Relaxed structures from a DFT study of Zr(NMe2)4 adsorbed on bare C54-TiSi2(001)

They can include metastable forms and reference structures, such as a clean host or a free molecule. Learned potentials proposed many of the starting structures, and made any amorphous part.

A slab (8 C, 24 H, 4 N, 64 Si, 32 Ti and 1 Zr atoms), relaxed in r2SCAN+rVV10 with the first 48 atoms held:
133
Lattice="12.5473 0 0 -1.763 12.492 0 0 0 30" pbc="T T F"
Si 4.962 0.254 5
Ti 2.242 0.781 5
Si 12.07 1.307 5
Si 9.447 1.816 5
Ti 6.727 2.342 5
Si 4.008 2.869 5
Si 1.384 3.377 5
Ti 11.212 3.904 5
Si 8.493 4.43 5
Si 5.869 4.939 5
Ti 3.15 5.465 5
Si 0.43 5.992 5
Si 10.354 6.5 5
Ti 7.635 7.027 5
Si 4.915 7.553 5
Si 2.292 8.062 5
Ti -0.428 8.588 5
Si 9.4 9.115 5
Si 6.776 9.623 5
Ti 4.057 10.15 5
Si 1.337 10.676 5
Si -1.286 11.184 5
Ti 8.542 11.711 5
Si 5.822 12.238 5
Ti 0 0 7.127
Si 9.828 0.527 7.127
Si 7.204 1.035 7.127
Ti 4.485 1.562 7.127
Si 1.765 2.088 7.127
Si 11.689 2.596 7.127
Ti 8.97 3.123 7.127
Si 6.25 3.65 7.127
Si 3.627 4.158 7.127
Ti 0.907 4.684 7.127
Si 10.735 5.211 7.127
Si 8.112 5.719 7.127
Ti 5.392 6.246 7.127
Si 2.673 6.773 7.127
Si 0.049 7.281 7.127
Ti 9.877 7.808 7.127
Si 7.157 8.334 7.127
Si 4.534 8.842 7.127
Ti 1.815 9.369 7.127
Si -0.905 9.896 7.127
Si 9.019 10.404 7.127
Ti 6.299 10.931 7.127
Si 3.58 11.457 7.127
Si 0.956 11.965 7.127
Ti 6.283 0.001 9.245
Si 9.882 4.191 9.239
Si 4.481 5.179 9.238
Ti 8.078 9.367 9.245
Si 9.882 11.421 9.25
Si 3.539 0.567 9.268
Si 0.909 1.078 9.29
Ti 10.751 1.56 9.342
Si 8.065 2.054 9.254
Si 5.421 2.541 9.29
Ti 2.696 3.127 9.265
Ti -0.88 6.241 9.268
Si 8.942 6.827 9.289
Si 6.296 7.315 9.255
Ti 3.609 7.811 9.34
Si 0.905 8.292 9.29
Si 10.823 8.802 9.268
Si 5.355 9.943 9.281
Si 2.716 10.442 9.25
Ti 0.025 10.931 9.305
Si 7.243 11.917 9.281
Si -0.022 3.665 9.357
Ti 7.181 4.685 9.351
Si 1.836 5.702 9.356
Si 10.174 3.069 11.328
Si 4.183 6.302 11.324
Si 11.247 0.019 11.359
Ti 8.571 0.717 11.371
Si 3.259 1.84 11.364
Si 7.666 3.133 11.404
Ti 5.058 3.893 11.381
Ti 9.3 5.477 11.381
Si 6.692 6.236 11.404
Si 11.098 7.53 11.364
Ti 5.79 8.652 11.373
Si 3.116 9.352 11.36
Si 0.556 9.513 11.367
Ti 10.401 10.106 11.39
Ti 2.197 11.757 11.391
Si -0.503 12.349 11.368
Si 5.852 1.19 11.472
Si 2.295 4.335 11.474
Si -0.481 5.03 11.477
Si 8.508 8.179 11.472
Si 7.698 10.553 11.466
Si 4.901 11.306 11.466
Ti 0.44 2.358 11.611
Ti 1.375 7.01 11.608
N 0.33 2.367 13.713
H 4.251 4.688 13.71
H 10.125 4.679 13.741
N 1.49 6.998 13.709
H 10.767 2.598 13.86
Zr 0.912 4.682 13.94
H 3.6 6.77 13.858
H 2.334 1.758 14.084
H -0.515 7.606 14.078
H 1.129 0.46 14.207
H 11.357 0.96 14.188
H 3.009 8.406 14.183
H 0.69 8.905 14.202
C 11.579 2.031 14.316
C 2.787 7.336 14.312
C 1.32 1.525 14.407
C 0.498 7.841 14.401
H 4.466 3.238 14.733
C 4.064 4.264 14.707
C 10.318 5.094 14.739
H 9.913 6.119 14.774
N 2.653 4.289 15.009
N 11.731 5.075 15.031
H 11.58 2.252 15.392
H 4.651 4.864 15.421
H 2.786 7.118 15.389
H 1.255 1.668 15.493
H 9.737 4.49 15.455
H 0.563 7.697 15.487
C 2.442 3.855 16.378
C -0.597 5.515 16.396
H 2.932 2.889 16.571
H 1.379 3.716 16.599
H 0.468 5.662 16.608
H 11.457 6.479 16.588
H 2.843 4.578 17.107
H 11.56 4.794 17.132

A slab (8 C, 24 H, 4 N, 64 Si, 32 Ti and 1 Zr atoms), relaxed in r2SCAN+rVV10 with the first 48 atoms held:
133
Lattice="12.5473 0 0 -1.763 12.492 0 0 0 30" pbc="T T F"
Si 4.962 0.254 5
Ti 2.242 0.781 5
Si 12.07 1.307 5
Si 9.447 1.816 5
Ti 6.727 2.342 5
Si 4.008 2.869 5
Si 1.384 3.377 5
Ti 11.212 3.904 5
Si 8.493 4.43 5
Si 5.869 4.939 5
Ti 3.15 5.465 5
Si 0.43 5.992 5
Si 10.354 6.5 5
Ti 7.635 7.027 5
Si 4.915 7.553 5
Si 2.292 8.062 5
Ti -0.428 8.588 5
Si 9.4 9.115 5
Si 6.776 9.623 5
Ti 4.057 10.15 5
Si 1.337 10.676 5
Si -1.286 11.184 5
Ti 8.542 11.711 5
Si 5.822 12.238 5
Ti 0 0 7.127
Si 9.828 0.527 7.127
Si 7.204 1.035 7.127
Ti 4.485 1.562 7.127
Si 1.765 2.088 7.127
Si 11.689 2.596 7.127
Ti 8.97 3.123 7.127
Si 6.25 3.65 7.127
Si 3.627 4.158 7.127
Ti 0.907 4.684 7.127
Si 10.735 5.211 7.127
Si 8.112 5.719 7.127
Ti 5.392 6.246 7.127
Si 2.673 6.773 7.127
Si 0.049 7.281 7.127
Ti 9.877 7.808 7.127
Si 7.157 8.334 7.127
Si 4.534 8.842 7.127
Ti 1.815 9.369 7.127
Si -0.905 9.896 7.127
Si 9.019 10.404 7.127
Ti 6.299 10.931 7.127
Si 3.58 11.457 7.127
Si 0.956 11.965 7.127
Ti 6.283 0.002 9.245
Si 9.882 4.19 9.239
Si 4.481 5.179 9.238
Ti 8.079 9.367 9.245
Si 2.716 10.441 9.25
Si 9.883 11.42 9.25
Si 3.539 0.567 9.267
Si 0.909 1.078 9.29
Ti 10.752 1.559 9.341
Si 8.064 2.055 9.254
Si 5.421 2.542 9.29
Ti 2.695 3.127 9.266
Ti -0.88 6.241 9.267
Si 8.941 6.828 9.289
Si 6.297 7.315 9.254
Ti 3.61 7.811 9.34
Si 0.905 8.291 9.29
Si 10.824 8.802 9.268
Si 5.355 9.944 9.281
Ti 0.026 10.93 9.304
Si 7.243 11.917 9.281
Si -0.022 3.667 9.357
Ti 7.181 4.685 9.351
Si 1.836 5.703 9.355
Si 10.177 3.068 11.327
Si 4.185 6.303 11.324
Si 11.247 0.018 11.36
Ti 8.572 0.717 11.372
Si 3.262 1.839 11.363
Si 7.668 3.133 11.404
Ti 5.06 3.894 11.382
Ti 9.301 5.477 11.38
Si 6.694 6.236 11.404
Si 11.099 7.528 11.364
Ti 5.79 8.652 11.372
Si 3.115 9.351 11.359
Si 0.555 9.512 11.368
Ti 10.401 10.105 11.391
Ti 2.198 11.756 11.391
Si -0.503 12.348 11.368
Si 5.853 1.19 11.472
Si 2.295 4.338 11.472
Si -0.482 5.033 11.479
Si 8.509 8.179 11.471
Si 7.697 10.555 11.465
Si 4.902 11.306 11.465
Ti 0.44 2.359 11.609
Ti 1.377 7.01 11.608
N 0.332 2.369 13.71
H 4.257 4.69 13.705
H 10.128 4.692 13.746
N 1.492 6.998 13.71
H 10.77 2.606 13.859
Zr 0.919 4.682 13.939
H 3.602 6.769 13.858
H 2.335 1.756 14.082
H -0.514 7.603 14.081
H 1.129 0.459 14.2
H 11.354 0.966 14.182
H 3.012 8.407 14.183
H 0.688 8.905 14.201
C 11.581 2.035 14.313
C 2.79 7.336 14.312
C 1.321 1.523 14.403
C 0.5 7.84 14.403
H 4.475 3.235 14.719
C 4.073 4.262 14.7
C 10.326 5.102 14.745
H 9.925 6.128 14.786
N 2.662 4.284 15.005
N 11.74 5.076 15.032
H 11.583 2.253 15.39
H 4.661 4.857 15.416
H 2.789 7.117 15.389
H 1.254 1.664 15.489
H 9.747 4.496 15.46
H 0.566 7.698 15.488
C 2.457 3.842 16.373
C -0.58 5.508 16.399
H 2.947 2.876 16.558
H 1.394 3.7 16.596
H 0.486 5.649 16.607
H 11.48 6.474 16.598
H 2.858 4.561 17.105
H 11.576 4.785 17.132

A slab (8 C, 24 H, 4 N, 64 Si, 32 Ti and 1 Zr atoms), relaxed in r2SCAN+rVV10 with the first 48 atoms held:
133
Lattice="12.5473 0 0 -1.763 12.492 0 0 0 30" pbc="T T F"
Si 4.962 0.254 5
Ti 2.242 0.781 5
Si 12.07 1.307 5
Si 9.447 1.816 5
Ti 6.727 2.342 5
Si 4.008 2.869 5
Si 1.384 3.377 5
Ti 11.212 3.904 5
Si 8.493 4.43 5
Si 5.869 4.939 5
Ti 3.15 5.465 5
Si 0.43 5.992 5
Si 10.354 6.5 5
Ti 7.635 7.027 5
Si 4.915 7.553 5
Si 2.292 8.062 5
Ti -0.428 8.588 5
Si 9.4 9.115 5
Si 6.776 9.623 5
Ti 4.057 10.15 5
Si 1.337 10.676 5
Si -1.286 11.184 5
Ti 8.542 11.711 5
Si 5.822 12.238 5
Ti 0 0 7.127
Si 9.828 0.527 7.127
Si 7.204 1.035 7.127
Ti 4.485 1.562 7.127
Si 1.765 2.088 7.127
Si 11.689 2.596 7.127
Ti 8.97 3.123 7.127
Si 6.25 3.65 7.127
Si 3.627 4.158 7.127
Ti 0.907 4.684 7.127
Si 10.735 5.211 7.127
Si 8.112 5.719 7.127
Ti 5.392 6.246 7.127
Si 2.673 6.773 7.127
Si 0.049 7.281 7.127
Ti 9.877 7.808 7.127
Si 7.157 8.334 7.127
Si 4.534 8.842 7.127
Ti 1.815 9.369 7.127
Si -0.905 9.896 7.127
Si 9.019 10.404 7.127
Ti 6.299 10.931 7.127
Si 3.58 11.457 7.127
Si 0.956 11.965 7.127
Ti 6.283 0.002 9.245
Si 9.882 4.19 9.239
Si 4.482 5.178 9.238
Ti 8.079 9.368 9.245
Si 3.539 0.566 9.267
Si 0.909 1.078 9.29
Ti 10.751 1.56 9.342
Si 8.064 2.055 9.254
Si 5.421 2.542 9.29
Ti 2.696 3.127 9.264
Ti -0.88 6.241 9.268
Si 8.941 6.828 9.288
Si 6.297 7.315 9.254
Ti 3.61 7.811 9.339
Si 0.905 8.291 9.29
Si 10.824 8.801 9.268
Si 5.356 9.944 9.281
Si 2.716 10.441 9.25
Ti 0.026 10.93 9.305
Si 9.883 11.42 9.25
Si 7.243 11.917 9.281
Si -0.022 3.667 9.358
Ti 7.181 4.685 9.351
Si 1.836 5.704 9.354
Si 10.175 3.071 11.328
Si 4.185 6.303 11.322
Si 11.247 0.018 11.36
Ti 8.572 0.717 11.372
Si 3.26 1.838 11.362
Si 7.666 3.134 11.404
Ti 5.058 3.894 11.384
Ti 9.3 5.478 11.379
Si 6.693 6.236 11.404
Si 11.1 7.528 11.366
Ti 5.79 8.652 11.372
Si 3.116 9.351 11.359
Si 0.556 9.511 11.368
Ti 10.401 10.105 11.391
Ti 2.198 11.756 11.391
Si -0.503 12.348 11.367
Si 5.852 1.19 11.473
Si 2.294 4.337 11.466
Si -0.481 5.034 11.483
Si 8.509 8.179 11.471
Si 7.697 10.555 11.465
Si 4.902 11.306 11.465
Ti 0.44 2.359 11.608
Ti 1.382 7.009 11.608
N 0.328 2.369 13.709
H 4.277 4.674 13.672
N 1.512 6.994 13.709
H 10.147 4.71 13.774
H 10.769 2.624 13.856
Zr 0.934 4.679 13.937
H 3.62 6.75 13.855
H 2.326 1.74 14.083
H -0.49 7.61 14.085
H 1.107 0.453 14.203
H 11.337 0.979 14.177
H 3.043 8.392 14.177
H 0.719 8.905 14.201
C 11.574 2.046 14.31
C 2.813 7.324 14.309
C 1.309 1.516 14.404
C 0.526 7.841 14.404
H 4.49 3.204 14.67
C 4.096 4.234 14.664
C 10.353 5.113 14.774
H 9.956 6.14 14.822
N 2.689 4.268 14.98
N 11.769 5.08 15.05
H 11.577 2.263 15.387
H 4.696 4.817 15.38
H 2.811 7.108 15.387
H 1.243 1.659 15.489
H 9.777 4.506 15.49
H 0.594 7.701 15.489
C 2.49 3.827 16.349
C -0.538 5.511 16.415
H 2.972 2.855 16.53
H 1.428 3.696 16.581
H 0.53 5.65 16.613
H 11.525 6.478 16.619
H 2.905 4.541 17.078
H 11.624 4.789 17.151

A slab (8 C, 24 H, 4 N, 64 Si, 32 Ti and 1 Zr atoms), relaxed in r2SCAN+rVV10 with the first 48 atoms held:
133
Lattice="12.5473 0 0 -1.763 12.492 0 0 0 30" pbc="T T F"
Si 4.962 0.254 5
Ti 2.242 0.781 5
Si 12.07 1.307 5
Si 9.447 1.816 5
Ti 6.727 2.342 5
Si 4.008 2.869 5
Si 1.384 3.377 5
Ti 11.212 3.904 5
Si 8.493 4.43 5
Si 5.869 4.939 5
Ti 3.15 5.465 5
Si 0.43 5.992 5
Si 10.354 6.5 5
Ti 7.635 7.027 5
Si 4.915 7.553 5
Si 2.292 8.062 5
Ti -0.428 8.588 5
Si 9.4 9.115 5
Si 6.776 9.623 5
Ti 4.057 10.15 5
Si 1.337 10.676 5
Si -1.286 11.184 5
Ti 8.542 11.711 5
Si 5.822 12.238 5
Ti 0 0 7.127
Si 9.828 0.527 7.127
Si 7.204 1.035 7.127
Ti 4.485 1.562 7.127
Si 1.765 2.088 7.127
Si 11.689 2.596 7.127
Ti 8.97 3.123 7.127
Si 6.25 3.65 7.127
Si 3.627 4.158 7.127
Ti 0.907 4.684 7.127
Si 10.735 5.211 7.127
Si 8.112 5.719 7.127
Ti 5.392 6.246 7.127
Si 2.673 6.773 7.127
Si 0.049 7.281 7.127
Ti 9.877 7.808 7.127
Si 7.157 8.334 7.127
Si 4.534 8.842 7.127
Ti 1.815 9.369 7.127
Si -0.905 9.896 7.127
Si 9.019 10.404 7.127
Ti 6.299 10.931 7.127
Si 3.58 11.457 7.127
Si 0.956 11.965 7.127
Ti 6.253 0.012 9.24
Si 8.031 2.107 9.235
Ti 2.682 3.15 9.205
Ti -0.852 6.215 9.234
Si 8.95 6.763 9.244
Si 9.938 11.35 9.198
Si 7.114 12.02 9.237
Si 3.542 0.486 9.286
Si 0.97 1.108 9.284
Si 5.392 2.592 9.325
Si -0.012 3.646 9.343
Si 9.943 4.116 9.252
Ti 7.2 4.682 9.266
Si 4.505 5.136 9.286
Si 1.862 5.705 9.271
Si 6.325 7.268 9.304
Ti 3.623 7.8 9.325
Si 0.918 8.335 9.26
Si 10.836 8.745 9.277
Si 2.71 10.449 9.283
Ti 10.798 1.514 9.373
Ti 8.096 9.388 9.399
Si 5.362 9.955 9.356
Ti -0.032 10.96 9.363
Si 8.59 11.823 11.148
Si 3.115 1.833 11.206
Si 7.698 3.31 11.315
Si 0.6 9.492 11.344
Si -1.446 12.433 11.265
Ti 8.393 0.845 11.391
Si 5.778 1.219 11.397
Si 10.288 2.98 11.377
Si 2.301 4.452 11.365
Si -0.381 5.052 11.447
Ti 9.426 5.412 11.354
Si 6.687 6.023 11.418
Si 4.119 6.277 11.383
Ti 1.461 7.041 11.374
Si 8.73 7.841 11.416
Ti 5.728 8.541 11.421
Si 3.131 9.339 11.384
Ti 10.378 9.975 11.392
Si 11.292 7.397 11.455
Si 4.946 11.277 11.464
Ti 4.933 3.766 11.624
Ti 2.217 11.804 11.563
Ti 0.634 2.491 11.698
Si 7.817 9.822 12.213
H -0.174 11.57 13.613
H 11.489 1.571 13.749
N 1.866 12.144 13.691
N 4.695 3.499 13.817
Zr 3.139 1.847 13.892
N 0.922 2.374 13.864
H 6.407 2.267 14.124
H 6.748 3.998 14.078
H 1.307 4.447 14.13
H 3.223 5.012 14.062
H 0.168 0.398 14.214
H 0.907 10.331 14.25
C 0.709 11.411 14.236
C -0.132 1.437 14.325
H 3.324 10.711 14.281
H 3.902 12.374 14.264
C 6.024 3.247 14.416
H -0.371 3.992 14.365
C 0.663 3.668 14.533
C 4.156 4.682 14.518
H 4.859 5.522 14.454
C 3.038 11.748 14.497
H 0.494 11.731 15.267
H 12.156 1.621 15.373
H 5.978 3.31 15.507
H 0.824 3.592 15.615
H 3.978 4.459 15.579
H 2.807 11.82 15.565
N 3.142 1.719 16
H 5.25 1.507 16.086
H 1.09 1.658 16.474
C 4.389 1.632 16.74
C 2.06 1.653 16.959
H 4.38 0.772 17.426
H 4.561 2.529 17.357
H 2.123 0.736 17.565
H 2.091 2.499 17.665

A slab (8 C, 24 H, 4 N, 64 Si, 32 Ti and 1 Zr atoms), relaxed in r2SCAN+rVV10 with the first 48 atoms held:
133
Lattice="12.5473 0 0 -1.763 12.492 0 0 0 30" pbc="T T F"
Si 4.962 0.254 5
Ti 2.242 0.781 5
Si 12.07 1.307 5
Si 9.447 1.816 5
Ti 6.727 2.342 5
Si 4.008 2.869 5
Si 1.384 3.377 5
Ti 11.212 3.904 5
Si 8.493 4.43 5
Si 5.869 4.939 5
Ti 3.15 5.465 5
Si 0.43 5.992 5
Si 10.354 6.5 5
Ti 7.635 7.027 5
Si 4.915 7.553 5
Si 2.292 8.062 5
Ti -0.428 8.588 5
Si 9.4 9.115 5
Si 6.776 9.623 5
Ti 4.057 10.15 5
Si 1.337 10.676 5
Si -1.286 11.184 5
Ti 8.542 11.711 5
Si 5.822 12.238 5
Ti 0 0 7.127
Si 9.828 0.527 7.127
Si 7.204 1.035 7.127
Ti 4.485 1.562 7.127
Si 1.765 2.088 7.127
Si 11.689 2.596 7.127
Ti 8.97 3.123 7.127
Si 6.25 3.65 7.127
Si 3.627 4.158 7.127
Ti 0.907 4.684 7.127
Si 10.735 5.211 7.127
Si 8.112 5.719 7.127
Ti 5.392 6.246 7.127
Si 2.673 6.773 7.127
Si 0.049 7.281 7.127
Ti 9.877 7.808 7.127
Si 7.157 8.334 7.127
Si 4.534 8.842 7.127
Ti 1.815 9.369 7.127
Si -0.905 9.896 7.127
Si 9.019 10.404 7.127
Ti 6.299 10.931 7.127
Si 3.58 11.457 7.127
Si 0.956 11.965 7.127
Si 3.538 0.531 9.248
Si 9.899 4.164 9.236
Si 1.855 5.706 9.234
Ti -0.86 6.249 9.242
Si 9.089 6.709 9.226
Si 6.16 7.365 9.216
Si 0.883 8.317 9.234
Ti 6.246 0.028 9.258
Si 0.904 1.058 9.255
Ti 10.78 1.551 9.296
Si 8.028 2.081 9.303
Si 5.418 2.579 9.349
Ti 2.69 3.117 9.291
Si -0.013 3.706 9.265
Ti 7.187 4.706 9.323
Si 4.506 5.156 9.329
Ti 3.588 7.816 9.316
Si 5.353 9.972 9.28
Si 2.723 10.416 9.255
Ti 0.005 10.938 9.332
Si 9.845 11.431 9.267
Si 7.21 11.992 9.272
Si 10.807 8.783 9.352
Ti 8.085 9.342 9.371
Si 7.545 6.875 11.017
Ti 0.415 2.424 11.345
Si 10.257 2.977 11.29
Si 2.217 4.575 11.329
Si 11.279 0.113 11.356
Si 3.201 1.682 11.351
Si 7.697 3.318 11.362
Si -0.309 5.061 11.42
Ti 9.545 5.401 11.437
Si 4.316 6.401 11.379
Ti 1.473 7.034 11.35
Ti 5.756 8.681 11.426
Si 3.034 9.253 11.371
Si 0.496 9.394 11.355
Ti 10.422 10.161 11.413
Si 7.437 10.829 11.379
Si 4.843 11.22 11.386
Ti 2.14 11.677 11.367
Si -0.502 12.474 11.414
Si 5.762 1.139 11.549
Si 11.303 7.424 11.517
Ti 8.488 0.792 11.585
Ti 4.873 3.791 11.629
Si 8.343 8.812 12.144
H 8.107 5.445 13.141
N 8.563 0.795 13.726
N 4.912 3.78 13.703
H 9.76 4.947 13.757
H 10.125 2.226 13.921
Zr 6.845 2.349 13.942
H 6.015 5.592 13.877
H 3.538 2.196 14.049
C 8.682 5.088 14.017
H 10.641 0.534 14.085
H 5.539 11.608 14.065
H 2.846 3.821 14.2
C 9.836 1.249 14.31
H 7.262 11.278 14.255
H 3.433 12.376 14.332
C 3.742 3.211 14.391
C 5.213 5.055 14.379
H 4.326 5.704 14.376
C 6.478 12.029 14.423
N 8.088 3.894 14.55
H 8.664 5.923 14.732
C 5.15 0.217 15.374
H 9.762 1.314 15.404
H 5.505 4.884 15.426
H 3.908 3.184 15.475
H 6.391 12.202 15.504
H 4.089 0.37 15.629
N 5.918 1.431 15.57
C 8.542 3.685 15.917
H 9.639 3.672 15.98
H 3.76 11.884 16
H 8.196 2.723 16.307
H 8.176 4.472 16.594
C 5.783 1.886 16.936
H 6.202 2.884 17.073
H 4.725 1.934 17.235
H 6.283 1.207 17.645

A slab (64 Si and 32 Ti atoms), relaxed in r2SCAN+rVV10 with the first 48 atoms held:
96
Lattice="12.5473 0 0 -1.763 12.492 0 0 0 23" pbc="T T F"
Si 4.962 0.254 5
Ti 2.242 0.781 5
Si 12.07 1.307 5
Si 9.447 1.816 5
Ti 6.727 2.342 5
Si 4.008 2.869 5
Si 1.384 3.377 5
Ti 11.212 3.904 5
Si 8.493 4.43 5
Si 5.869 4.939 5
Ti 3.15 5.465 5
Si 0.43 5.992 5
Si 10.354 6.5 5
Ti 7.635 7.027 5
Si 4.915 7.553 5
Si 2.292 8.062 5
Ti -0.428 8.588 5
Si 9.4 9.115 5
Si 6.776 9.623 5
Ti 4.057 10.15 5
Si 1.337 10.676 5
Si -1.286 11.184 5
Ti 8.542 11.711 5
Si 5.822 12.238 5
Ti 0 0 7.127
Si 9.828 0.527 7.127
Si 7.204 1.035 7.127
Ti 4.485 1.562 7.127
Si 1.765 2.088 7.127
Si 11.689 2.596 7.127
Ti 8.97 3.123 7.127
Si 6.25 3.65 7.127
Si 3.627 4.158 7.127
Ti 0.907 4.684 7.127
Si 10.735 5.211 7.127
Si 8.112 5.719 7.127
Ti 5.392 6.246 7.127
Si 2.673 6.773 7.127
Si 0.049 7.281 7.127
Ti 9.877 7.808 7.127
Si 7.157 8.334 7.127
Si 4.534 8.842 7.127
Ti 1.815 9.369 7.127
Si -0.905 9.896 7.127
Si 9.019 10.404 7.127
Ti 6.299 10.931 7.127
Si 3.58 11.457 7.127
Si 0.956 11.965 7.127
Ti 6.257 0.009 9.249
Si 8.046 2.094 9.247
Ti 2.683 3.121 9.244
Ti -0.856 6.228 9.231
Si 8.949 6.789 9.249
Si 2.72 10.431 9.248
Si 9.99 11.37 9.227
Si 7.113 12.019 9.232
Si 3.523 0.587 9.275
Si 0.909 1.065 9.294
Ti 10.77 1.541 9.333
Si 5.414 2.545 9.271
Si -0.019 3.671 9.297
Si 9.915 4.136 9.254
Ti 7.184 4.692 9.315
Si 4.496 5.162 9.257
Si 1.872 5.667 9.292
Si 6.318 7.305 9.279
Ti 3.618 7.796 9.345
Si 0.917 8.295 9.262
Si 10.835 8.758 9.295
Si 5.359 9.961 9.342
Ti 8.088 9.395 9.381
Ti 0.027 10.924 9.358
Si 8.656 11.899 11.098
Ti 2.07 11.727 11.346
Ti 8.354 0.807 11.395
Si 5.63 1.144 11.442
Si 3.173 1.889 11.431
Ti 0.53 2.456 11.439
Si 10.307 2.996 11.37
Si 7.794 3.289 11.357
Ti 5.073 3.828 11.371
Si -0.426 5.043 11.433
Ti 9.423 5.444 11.356
Si 6.675 6.149 11.406
Si 4.132 6.229 11.396
Ti 1.463 6.979 11.389
Si 8.719 7.886 11.416
Ti 5.724 8.594 11.404
Si 0.586 9.405 11.387
Si 3.09 9.359 11.38
Ti 10.403 10.028 11.431
Si -0.882 12.374 11.387
Si 2.36 4.327 11.471
Si 11.3 7.414 11.454
Si 4.789 11.318 11.536
Si 7.812 9.921 12.115

A slab (8 C, 24 H, 4 N, 64 Si, 32 Ti and 1 Zr atoms), relaxed in rev-vdW-DF2 with the first 48 atoms held:
133
Lattice="12.6175 0 0 -1.7729 12.5619 0 0 0 30.168" pbc="T T F"
Si 4.99 0.255 5.028
Ti 2.255 0.785 5.028
Si 12.138 1.314 5.028
Si 9.5 1.826 5.028
Ti 6.765 2.355 5.028
Si 4.03 2.885 5.028
Si 1.392 3.396 5.028
Ti 11.275 3.926 5.028
Si 8.541 4.455 5.028
Si 5.902 4.967 5.028
Ti 3.168 5.496 5.028
Si 0.432 6.026 5.028
Si 10.412 6.536 5.028
Ti 7.678 7.066 5.028
Si 4.942 7.595 5.028
Si 2.305 8.107 5.028
Ti -0.43 8.636 5.028
Si 9.453 9.166 5.028
Si 6.814 9.677 5.028
Ti 4.08 10.207 5.028
Si 1.344 10.736 5.028
Si -1.293 11.247 5.028
Ti 8.59 11.777 5.028
Si 5.855 12.306 5.028
Ti 0 0 7.167
Si 9.883 0.53 7.167
Si 7.244 1.041 7.167
Ti 4.51 1.571 7.167
Si 1.775 2.1 7.167
Si 11.755 2.611 7.167
Ti 9.02 3.141 7.167
Si 6.285 3.67 7.167
Si 3.647 4.181 7.167
Ti 0.912 4.71 7.167
Si 10.795 5.24 7.167
Si 8.157 5.751 7.167
Ti 5.422 6.281 7.167
Si 2.688 6.811 7.167
Si 0.049 7.322 7.167
Ti 9.932 7.852 7.167
Si 7.197 8.381 7.167
Si 4.559 8.892 7.167
Ti 1.825 9.421 7.167
Si -0.91 9.951 7.167
Si 9.069 10.462 7.167
Ti 6.334 10.992 7.167
Si 3.6 11.521 7.167
Si 0.961 12.032 7.167
Ti 6.302 -0.001 9.307
Si 3.593 0.492 9.311
Si 8.074 2.128 9.284
Ti 2.685 3.172 9.254
Si 9.982 4.148 9.305
Ti 7.233 4.711 9.324
Si 4.523 5.178 9.345
Si 1.853 5.741 9.316
Ti -0.866 6.258 9.286
Si 8.997 6.811 9.297
Si 6.355 7.308 9.349
Si 0.925 8.381 9.307
Si 10.888 8.809 9.327
Si 2.739 10.5 9.34
Si 10.031 11.439 9.273
Si 7.155 12.062 9.294
Si 0.908 1.11 9.361
Ti 10.82 1.548 9.384
Si 5.406 2.611 9.375
Si -0.012 3.672 9.397
Ti 3.636 7.851 9.376
Ti 8.143 9.427 9.432
Si 5.402 9.982 9.373
Ti 0.01 11.003 9.377
Si 3.131 1.827 11.248
Si 8.718 11.969 11.208
Ti 8.458 0.857 11.425
Si 5.804 1.259 11.446
Si 10.378 2.99 11.443
Si 7.748 3.338 11.392
Si 2.263 4.49 11.425
Ti 9.48 5.45 11.408
Ti 1.442 7.079 11.427
Si 0.587 9.549 11.408
Ti 10.443 10.072 11.448
Si -0.918 12.401 11.398
Si -0.401 5.081 11.509
Si 6.705 6.051 11.489
Si 4.107 6.341 11.453
Si 11.352 7.476 11.509
Si 8.792 7.902 11.489
Ti 5.77 8.583 11.474
Si 3.148 9.389 11.459
Si 5.135 11.252 11.488
Ti 2.195 11.88 11.61
Ti 0.652 2.465 11.73
Ti 4.905 3.788 11.678
Si 7.843 9.929 12.193
N 1.937 12.175 13.77
H 11.542 1.501 13.922
Zr 3.137 1.802 13.95
N 0.912 2.306 13.912
N 4.655 3.507 13.863
H -0.082 11.488 13.862
H 0.203 0.291 14.114
H 6.694 4.091 14.149
H 1.18 4.413 14.149
H 3.103 4.951 14.118
H 6.423 2.334 14.154
H 3.524 10.813 14.216
H 4.006 12.521 14.195
C -0.087 1.312 14.385
H -0.487 3.859 14.364
H 1.128 10.289 14.361
C 0.87 11.365 14.398
C 5.994 3.297 14.468
H 4.728 5.551 14.487
C 3.193 11.835 14.478
C 0.569 3.599 14.557
C 4.066 4.67 14.566
H 12.389 1.365 15.478
H 0.732 11.653 15.459
H 5.941 3.335 15.569
H 3.911 4.443 15.639
H 3.044 11.867 15.571
H 0.711 3.559 15.651
H 5.298 1.43 16.111
N 3.184 1.719 16.071
H 1.14 1.857 16.62
C 4.446 1.567 16.786
C 2.132 1.776 17.07
H 4.658 2.451 17.424
H 4.417 0.688 17.462
H 2.136 0.865 17.704
H 2.267 2.639 17.754
